Relaxed structures: amorphous Ge23Sb21S30Se26

A learned potential made each cell by melting and quenching, and DFT then relaxed it at 0 K.

A cell of the glass, with its volume free (Ge22S29Sb20Se25), relaxed in r2SCAN+rVV10:
96
Lattice="13.9705 0 0 0 13.9705 0 0 0 13.9705" pbc="T T T"
Se 2.577 3.583 0.106
Sb 1.172 5.856 0.22
S 8.731 11.468 0.201
S 1.496 12.945 0.171
S 6.199 4.522 0.323
Se 5.075 12.721 0.545
Sb 8.725 1.009 0.571
Sb 5.814 1.302 0.62
Ge 6.64 10.934 0.909
Se 9.729 4.993 1.906
S 13.866 3.178 2.228
Se 1.248 9.935 2.196
Ge 8.88 2.818 2.519
S 1.643 6.179 2.69
S 12.377 7.423 2.693
Se 9.365 9.019 2.674
Sb 7.591 6.213 2.751
S 3.105 0.425 2.997
S 6.167 10.271 2.975
Sb 13.196 1.086 3.282
Ge 0.451 8.021 3.265
Sb 6.475 3.633 3.663
S 6.664 0.17 3.799
Ge 10.633 1.971 4.031
S 2.885 3.775 4.102
Ge 0.504 4.457 4.117
Ge 11.172 8.712 4.09
Ge 8.211 10.597 4.221
Se 4.797 7.229 4.376
Sb 4.471 13.059 4.58
Se 11.79 10.922 4.692
Ge 2.55 1.66 4.761
Se 1.466 11.873 4.986
Se 10.08 13.85 5.161
Ge 8.313 7.007 5.275
S 0.391 1.511 5.439
Se 0.463 8.049 5.633
Ge 7.792 0.01 5.674
S 10.413 3.578 5.668
Ge 8.173 3.75 5.681
Sb 4.721 5.031 5.715
Se 10.752 7.148 5.91
Ge 2.121 9.774 6.018
S 7.782 9.024 6.078
S 3.923 0.825 6.312
Sb 4.68 9.058 6.308
S 7.523 5.582 6.897
Se 6.917 12.221 7.056
Se 7.434 1.932 7.202
Sb 12.409 10.856 7.235
S 1.619 4.446 7.274
Sb 0.828 12.528 7.421
Se 3.693 7.193 7.791
Se 12.193 5.069 8.024
Sb 10.174 8.852 8.172
S 1.789 10.352 8.182
S 10.613 12.276 8.179
Sb 9.835 1.502 8.42
Sb 0.467 6.253 8.536
S 1.647 1.497 9.198
Ge 2.338 3.58 9.183
Sb 6.303 13.604 9.211
Se 4.686 3.755 9.269
S 9.305 3.685 9.368
S 9.1 7.046 9.48
Se 6.047 9.31 9.633
Se 12.217 8.647 9.882
Ge 11.411 4.115 10.002
S 8.607 0.076 10.162
Sb 3.859 8.125 10.245
S 12.295 2.099 10.346
Ge 10.433 12.335 10.549
S 8.87 10.512 10.601
Se 1.293 5.06 10.763
Ge 4.88 5.573 10.827
S 0.111 12.967 10.91
Se 3.23 11.629 11.016
S 7.118 5.393 11.07
Ge 10.637 7.321 11.062
Sb 5.805 11.444 11.168
Sb 1.765 0.729 11.599
S 11.521 5.397 11.824
Se 5.559 1.836 12.023
Ge 7.126 3.62 12.415
Sb 13.382 2.342 12.584
Se 9.271 2.736 12.712
Ge 8.617 9.755 12.7
S 9.967 8.015 13.093
Ge 13.526 12.689 13.074
Ge 4.264 4.963 13.166
Se 6.414 9.043 13.391
Se 12.41 10.665 13.507
Ge 2.858 11.102 13.461
S 12.226 0.47 13.686
Sb 0.633 9.295 13.698
Se 3.407 7.131 13.808

A cell of the glass, with its volume free (Ge24S31Sb22Se27), relaxed in r2SCAN+rVV10:
104
Lattice="14.3969 0 0 0 14.3969 0 0 0 14.3969" pbc="T T T"
Se 2.344 9.505 0.593
Sb 14.232 10.436 0.56
Se 4.563 3.64 0.69
Se 8.44 9.362 0.866
Ge 1.053 7.302 1.221
Se 11.685 12.536 1.251
Sb 2.304 13.918 1.267
Ge 10.162 7.803 1.398
Ge 8.029 5.071 1.829
Se 13.256 5.201 1.853
Ge 8.698 14.145 1.858
S 6.843 1.438 2.12
Ge 11.426 2.456 2.216
S 6.297 6.553 2.186
S 13.518 1.246 2.389
Se 2.79 6.078 2.484
S 11.787 8.839 2.47
Se 0.731 12.096 2.507
Ge 7.074 8.581 2.684
Se 4.985 9.739 2.741
S 9.692 6.192 2.87
Sb 1.007 4.237 3.039
Se 4.175 13.539 2.972
S 7.58 12.562 3.171
Ge 7.417 3.256 3.427
Sb 12.907 13.48 3.383
S 0.26 8.381 3.545
S 10.167 0.662 3.636
Ge 4.29 1.452 3.764
Sb 12.681 6.888 3.792
Sb 9.385 11.135 3.929
S 8.128 9.069 4.58
Sb 5.321 4.294 4.743
Se 2.062 1.805 4.808
Ge 9.249 2.36 4.856
Ge 4.707 9.983 5.085
Sb 1.848 7.261 5.154
Se 2.373 10.485 5.242
S 0.447 5.177 5.276
Se 11.064 3.857 5.376
S 5.444 0.715 5.803
Sb 1.349 13.971 5.843
Se 7.368 5.297 6.079
S 5.777 11.685 6.06
S 13.395 0.707 6.232
S 5.06 8.084 6.197
S 9.052 12.016 6.223
Ge 4.082 13.232 6.312
Se 12.909 11.415 6.442
S 8.557 1.568 6.813
Sb 4.31 2.62 6.987
Se 0.627 7.957 7.437
Ge 10.762 11.485 7.49
Ge 7.754 3.53 7.596
Ge 12.953 13.51 7.67
Ge 11.114 4.028 7.76
Se 12.068 6.215 7.847
Sb 1.961 10.146 7.801
Ge 4.413 9.014 8.205
Sb 1.877 0.524 8.595
S 12.561 2.602 8.647
Sb 6.807 10.149 8.644
S 10.963 13.4 8.662
S 5.92 3.187 8.771
Se 10.724 9.562 8.844
Se 3.934 13.351 8.792
S 9.287 4.22 9.063
Ge 13.118 9.973 9.456
Se 0.059 13.283 9.479
S 3.859 7.293 9.562
S 0.71 5.082 9.892
Ge 13.062 5.887 9.951
Se 7.527 8.05 10.029
Sb 6.718 0.126 10.32
Sb 11.788 2.425 10.978
Sb 6.15 11.752 11.01
Ge 5.506 7.512 11.081
Se 13.208 7.995 11.183
Se 3.139 3.376 11.436
S 11.854 4.867 11.525
S 14.093 1.804 11.605
Se 8.6 11.157 11.579
S 8.697 0.618 11.73
Ge 12.666 11.314 11.758
Sb 0.709 4.055 12.134
Se 6.189 5.493 12.145
Sb 10.669 8.189 12.074
S 11.726 13.417 12.082
Ge 2.629 8.637 12.502
Se 3.223 0.356 12.637
S 4.937 8.949 12.692
Ge 5.641 0.607 12.757
S 0.277 11.65 12.878
Ge 4.117 4.834 13.057
Sb 9.317 13.094 13.111
S 2.48 6.335 13.332
S 11.389 10.17 13.321
Sb 3.641 12.337 13.606
Sb 8.671 3.966 13.947
S 10.936 6.688 14.026
Se 6.114 13.103 14.206
Sb 12.963 14.36 14.162
Se 10.976 1.7 14.27
Ge 6.545 2.442 14.321

A cell of the glass, with its volume free (Ge22S29Sb20Se25), relaxed in r2SCAN+rVV10:
96
Lattice="13.9202 0 0 0 13.9202 0 0 0 13.9202" pbc="T T T"
Se 9.958 2.481 0.103
S 12.201 5.115 0.088
Ge 0.472 5.694 0.187
S 0.28 7.919 0.362
S 7.241 8.236 0.368
Sb 2.977 3.424 0.557
Ge 4.992 0.408 1.126
Sb 7.036 4.288 1.148
S 12.265 13.88 1.39
S 4.97 5.624 1.629
Se 3.458 8.913 1.613
Ge 5.559 7.783 1.812
Ge 7.084 13.159 1.802
Sb 13.864 1.822 1.864
Ge 4.04 11.204 2.092
Se 1.263 4.724 2.198
S 6.305 11.034 2.179
Se 8.886 5.723 2.29
S 10.267 11.454 2.691
Se 3.608 1.375 2.766
Se 0.039 10.778 3.018
Ge 11.148 0.693 3.219
Ge 9.066 13.325 3.356
Sb 0.161 8.242 3.59
Se 11.456 3.032 3.738
S 11.655 7.837 3.658
Se 7.558 2.382 3.946
Ge 9.205 3.97 3.862
Se 6.006 7.902 4.123
Ge 11.986 11.56 4.132
Sb 7.637 9.908 4.367
Sb 3.057 12.469 4.378
Sb 3.705 3.822 4.602
S 12.374 13.646 4.857
Se 5.385 13.426 5.002
Se 1.77 2.167 5.224
S 3.781 10.418 5.649
Se 8.69 12.916 5.658
S 9.528 5.247 5.793
Se 3.147 6.142 6.045
Ge 5.973 11.302 5.988
S 13.454 5.2 6.145
Sb 11.598 8.227 6.085
S 0.356 8.595 6.07
S 11.469 10.686 6.116
Ge 7.917 1.195 6.645
S 5.185 3.333 6.552
Sb 7.452 6.465 6.592
Se 8.631 8.747 6.622
Sb 0.181 2.992 7.073
S 10.202 1.566 7.307
Ge 0.917 6.609 7.33
Ge 3.87 4.649 7.773
Sb 10.486 3.838 8.024
Sb 2.662 10.524 8.171
S 4.283 8.654 8.308
Se 1.055 13.686 8.325
Sb 3.422 0.605 8.465
Ge 6.44 11.077 8.519
Se 7.619 13.366 8.832
Se 1.961 3.703 8.863
Ge 8.351 6.464 9.145
S 4.347 12.148 9.065
Sb 10.143 12.586 9.123
S 10.57 7.094 9.203
Se 12.705 10.094 9.252
Se 8.251 4.076 9.399
S 5.011 5.492 9.451
S 9.116 10.511 10.036
Sb 3.23 7.252 10.074
Ge 10.793 9.1 10.296
Ge 13.174 13.653 10.449
Se 11.484 3.231 10.6
S 7.47 7.909 10.619
S 2.297 9.903 10.755
S 3.383 1.059 10.9
S 13.329 6.453 10.988
Ge 0.174 10.254 11.215
Sb 5.802 0.797 11.325
Sb 9.349 1.863 11.599
Se 10.626 13.518 11.554
Sb 13.826 2.181 11.665
Ge 11.166 5.728 11.701
Sb 6.009 11.938 12.242
Se 4.373 7.947 12.305
Ge 13.222 8.252 12.285
Se 0.031 12.284 12.36
Se 1.993 4.939 12.513
Ge 6.53 7.044 12.482
S 11 8.673 12.498
S 7.185 4.94 12.654
S 5.593 1.96 13.518
Se 8.095 12.834 13.588
Sb 3.606 12.524 13.722
S 1.455 1.411 13.832
Ge 12.348 2.809 13.833

A cell of the glass, with its volume free (Ge24S31Sb22Se27), relaxed in r2SCAN+rVV10:
104
Lattice="14.3038 0 0 0 14.3038 0 0 0 14.3038" pbc="T T T"
S 14.13 7.331 0.42
S 10.347 6.541 0.492
S 12.907 0.028 0.571
Ge 5.391 11.358 0.555
Ge 10.715 14.077 0.901
Sb 12.095 8.872 0.975
Se 7.252 10.001 0.967
Se 5.676 13.654 1.001
Ge 8.275 5.954 1.254
Se 0.838 2.878 1.377
Se 13.946 10.726 1.484
Ge 5.805 7.788 1.888
Se 3.621 10.478 1.86
S 8.412 3.839 2.005
Ge 1.272 6.003 1.96
Sb 3.122 13.713 2
Sb 3.242 2.375 2.233
Sb 13.309 1.428 2.568
S 7.899 7.316 2.92
Sb 7.795 11.646 3.138
Se 2.151 7.952 3.227
Se 10.173 14.196 3.213
Se 11.657 4.615 3.27
Ge 6.691 3.932 3.435
Ge 0.259 9.372 3.363
S 0.43 13.925 3.451
S 6.398 1.726 3.614
Sb 4.389 5.303 3.706
Ge 13.658 5.91 3.655
Se 9.902 10.216 3.715
S 12.733 8.06 3.765
Sb 11.593 12.158 4.09
S 6.221 10.341 4.556
Sb 2.746 2.819 5.036
Se 4.155 13.473 4.974
Se 0.649 10.859 5.205
S 5.632 6.697 5.4
Ge 10.877 4.489 5.498
S 9.311 6.244 5.527
Ge 7.148 5.115 5.601
S 13.277 1.878 5.74
S 0.21 5.402 5.712
Se 7.81 13.412 5.657
Sb 0.989 0.401 5.777
Sb 5.201 1.449 5.781
Ge 5.845 12.066 5.942
Se 9.924 2.593 6.383
Sb 1.306 8.735 6.523
S 3.774 9.18 6.52
Se 11.428 12.606 6.673
Ge 12.642 5.363 6.911
Sb 9.687 7.815 7.415
Se 12.241 7.637 7.544
Se 6.908 3.863 7.649
Sb 9.077 12.298 7.741
Sb 12.21 1.808 7.919
S 3.445 5.929 8.06
Sb 2.535 12.651 8.24
Ge 4.22 8.007 8.371
S 6.465 8.285 8.456
Sb 5.235 11.635 8.551
S 12.703 4.128 8.748
Ge 1.512 10.207 8.706
S 9.096 0.253 8.779
S 0.519 1.203 8.791
Ge 5.073 4.681 8.956
S 5.474 14.053 8.976
S 9.223 6.153 9.199
Ge 12.942 12.529 9.518
Se 3.874 2.76 9.583
S 13.775 10.206 9.735
Ge 7.33 0.038 10.139
Ge 7.436 7.185 10.199
Se 2.98 8.965 10.173
Se 10.742 11.545 10.263
Sb 1.716 3.893 10.51
Sb 9.348 2.963 10.587
Ge 0.731 0.405 10.823
Se 2.266 12.804 10.844
Se 13.86 6.998 10.908
Se 5.812 5.681 11.007
Se 6.974 2.126 11.137
Sb 10.851 7.832 11.062
S 7.64 12.699 11.606
S 13.329 13.5 11.596
S 8.419 8.476 11.689
Ge 14.216 9.258 11.903
Ge 9.873 13.039 11.948
S 1.405 2.06 12.165
Sb 10.967 1.213 12.26
S 8.911 4.479 12.487
S 11.954 9.47 12.749
Ge 4.031 13.599 12.746
Ge 10.736 5.697 12.751
S 4.567 11.079 12.759
Ge 14.26 5.855 12.95
Se 12.585 4.17 13.029
Sb 2.515 5.169 13.238
Se 3.512 7.622 13.291
Sb 2.428 10.038 13.863
S 2.102 13.443 14.041
Se 6.422 6.366 14.222
Se 10.11 12.036 14.154
S 9.572 1.439 14.266

A cell of the glass, with its volume free (Ge22S29Sb20Se25), relaxed in r2SCAN+rVV10:
96
Lattice="13.8438 0 0 0 13.8438 0 0 0 13.8438" pbc="T T T"
Sb 3.64 4.925 0.04
Se 2.54 1.226 0.232
S 7.676 10.001 0.162
Se 9.293 6.829 0.289
Ge 5.608 3.128 0.503
Se 6.139 13.34 0.698
S 4.03 10.185 1.027
Se 9.911 12.53 1.022
Se 7.783 3.472 1.407
Sb 11.644 6.489 1.503
Ge 7.744 11.746 1.632
Ge 0.084 9.216 1.917
Se 13.272 12.542 2.276
Sb 2.087 2.823 2.405
Se 11.418 8.981 2.479
Se 13.003 2.554 2.62
Se 4.791 2.205 2.664
Sb 6.584 7.16 2.72
Ge 4.553 13.496 2.716
S 4.462 6.018 3.145
Ge 10.506 2.757 3.399
S 0.466 7.378 3.54
Ge 13.653 0.559 3.631
S 11.207 5.444 3.576
S 10.125 0.249 3.793
S 2.04 0.827 3.866
Sb 5.381 9.623 3.917
Sb 0.849 11.072 3.852
S 6.563 13.638 4.24
Sb 7.686 11.384 4.307
Se 8.316 6.59 4.718
Sb 12.243 7.955 4.974
Se 2.008 4.188 5.093
S 6.729 3.274 5.427
Sb 2.002 8.041 5.477
Sb 3.966 5.866 5.611
Se 12.939 10.436 5.621
Ge 10.993 0.676 5.733
S 13.208 0.285 5.826
S 10.801 2.908 5.757
S 5.461 8.692 6.211
Se 3.499 12.63 6.408
Ge 5.602 13.589 6.359
Ge 7.407 7.663 6.637
Ge 13.356 4.812 6.668
Sb 8.422 4.462 6.808
S 0.229 7.159 6.9
S 9.047 9.136 7.027
Sb 2.1 2.395 7.064
Ge 5.932 2.104 7.156
S 6.899 12.076 7.366
Se 9.958 13.441 7.561
S 11.306 5.606 7.943
S 6.909 6.07 8.082
S 4.239 3.115 8.177
Se 3.277 7.491 8.319
Sb 4.855 10.958 8.258
S 7.761 2.361 8.522
S 0.816 3.906 8.458
Sb 12.046 12.954 8.979
Se 12.502 9.069 9.079
Ge 8.793 9.448 9.245
Se 1.501 11.081 9.192
Ge 11.296 7.026 9.599
S 6.734 9.741 9.906
Ge 10.875 10.696 9.906
Se 4.783 12.957 10.03
S 11.678 2.753 10.084
Sb 1.751 6.552 10.189
S 9.256 7.54 10.316
S 1.56 0.932 10.358
Sb 4.644 7.028 10.475
Ge 2.48 12.734 10.598
Ge 7.434 2.353 10.87
Ge 11.356 0.715 11.042
Sb 0.994 9.265 11.107
Se 8.001 4.65 11.344
Se 3.902 4.025 11.422
S 8.255 12.529 11.391
S 3.694 9.264 11.466
Se 12.352 6.325 11.647
Ge 12.185 3.973 11.858
Sb 5.058 1.761 12.039
Se 11.207 10.239 12.233
Sb 9.049 0.829 12.396
Ge 0.838 1.454 12.455
S 0.45 3.655 12.528
S 2.497 12.084 12.725
Sb 4.922 11.446 12.788
Se 12.79 0.156 12.918
Ge 9.252 11.276 12.97
Ge 8.976 4.6 13.499
S 10.879 3.382 13.621
Se 5.388 6.891 13.6
Ge 3.549 8.427 13.617
Se 1.573 7.271 13.708

A cell of the glass, with its volume free (Ge24S31Sb22Se27), relaxed in r2SCAN+rVV10:
104
Lattice="14.2781 0 0 0 14.2781 0 0 0 14.2781" pbc="T T T"
Sb 4.019 7.663 0.065
S 1.817 8.767 0.101
S 12.018 14.175 0.097
Sb 8.65 7.838 0.242
Ge 2.125 10.9 0.707
S 14.175 11.393 0.732
Se 11.114 8.542 0.814
Se 9.241 12.253 0.849
S 1.384 0.239 1.06
Sb 5.095 3.549 1.22
Ge 11.09 5.38 1.344
Sb 1.031 5.671 1.307
Ge 13.416 1.987 1.471
Ge 8.267 0.939 1.698
S 8.936 5.734 1.657
Se 3.452 6.241 2.18
Se 11.241 3.089 2.325
S 3.85 1.793 2.431
Se 6.14 9.114 2.603
Se 3.309 11.625 2.655
S 0.616 3.713 2.779
Se 6.808 13.437 2.759
Se 0.005 7.552 2.876
Se 7.399 2.836 3.23
Ge 12.337 6.32 3.356
Sb 8.526 9.054 3.626
S 11.676 13.549 3.938
Sb 5.635 1.125 3.986
Sb 4.087 9.641 4.118
Sb 12.832 3.892 4.328
Se 0.273 11.164 4.598
S 11.379 7.75 4.829
Ge 12.067 11.443 4.885
S 10.032 4.395 5.133
S 3.706 5.707 5.243
Sb 9.708 14.02 5.237
S 7.822 7.386 5.323
S 3.191 13.632 5.567
S 2.079 2.56 5.732
Sb 1.898 7.464 5.653
Ge 9.785 6.525 5.837
Se 5.985 10.744 5.841
Sb 8.727 11.153 5.851
Ge 1.33 12.508 6.192
Ge 6.368 3.465 6.307
S 0.233 5.646 6.38
S 14.114 14.136 6.671
Ge 3.052 1.068 7.046
Ge 12.39 12.587 7.152
S 8.186 2.444 7.347
Ge 1.215 3.875 7.316
Ge 4.067 5.807 7.41
Sb 10.267 3.694 7.507
S 14.012 8.566 7.521
Se 10.308 9.884 7.546
Se 10.811 0.025 7.635
S 5.249 1.535 7.605
S 3.219 7.847 7.808
S 2.173 11.351 7.913
Sb 5.301 12.268 7.949
Se 6.291 5.337 7.971
S 9.918 6.127 8.033
Se 7.775 13.161 8.171
S 13.81 3.049 8.433
S 2.885 4.388 8.714
Ge 0.397 10.277 8.795
Sb 6.465 8.59 8.875
Ge 14.14 0.777 8.983
S 2.254 0.713 9.057
Ge 0.798 7.193 9.165
Se 12.975 11.793 9.362
Ge 8.893 9.663 9.474
S 5.404 10.607 9.764
Sb 5.047 2.001 10.111
Ge 8.243 11.96 10.227
Ge 12.772 6.317 10.385
Se 7.661 2.399 10.457
Se 1.008 9.16 10.746
S 11.555 4.442 10.924
Sb 10.744 8.277 10.912
Se 4.858 13.771 10.882
Sb 5.52 5.306 11.235
Se 5.819 7.851 11.312
Se 10.31 12.908 11.252
Se 0.669 13.802 11.949
Sb 7.199 13.563 12.07
Se 9.406 6.596 12.311
Sb 2.948 5.727 12.436
Ge 11.712 1.448 12.477
S 13.345 6.674 12.611
S 8.215 10.067 12.679
Ge 7.769 2.863 12.791
Sb 12.188 9.655 13.015
Ge 11.828 5.049 13.131
Ge 10.099 11.34 13.073
Se 3.452 11.739 13.212
Sb 2.871 0.039 13.306
S 6.823 4.876 13.308
Se 13.443 3.121 13.503
S 9.85 2.748 13.584
Se 2.96 3.532 13.804
Ge 14.108 13.459 14.134
Se 6.341 1.464 14.158
Sb 6.85 11.585 14.233
